Relaxed crystal structures

Sr2SbH (P4/nmm), relaxed in r2SCAN+rVV10:
{"group": "P4/nmm", "origin": 2, "cell": {"a": 4.845, "c": 9.138}, "sites": [["Sr", "2a", 0.75, 0.25, 0], ["Sr", "2c", 0.25, 0.25, 0.3547], ["Sb", "2c", 0.25, 0.25, 0.7248], ["H", "2c", 0.25, 0.25, 0.0858]]}

Sr2SbH (P4/mmm), relaxed in r2SCAN+rVV10:
{"group": "P4/mmm", "cell": {"a": 5.228, "c": 4.365}, "sites": [["H", "1a", 0, 0, 0], ["Sr", "2f", 0, 0.5, 0], ["Sb", "1d", 0.5, 0.5, 0.5]]}

Sr2AlSbO6 (I4/m), relaxed in r2SCAN+rVV10:
{"group": "I4/m", "cell": {"a": 5.475, "c": 7.765}, "sites": [["Sr", "4d", 0, 0.5, 0.25], ["Al", "2a", 0, 0, 0], ["Sb", "2b", 0, 0, 0.5], ["O", "4e", 0, 0, 0.2464], ["O", "8h", 0.2319, 0.2605, 0]]}
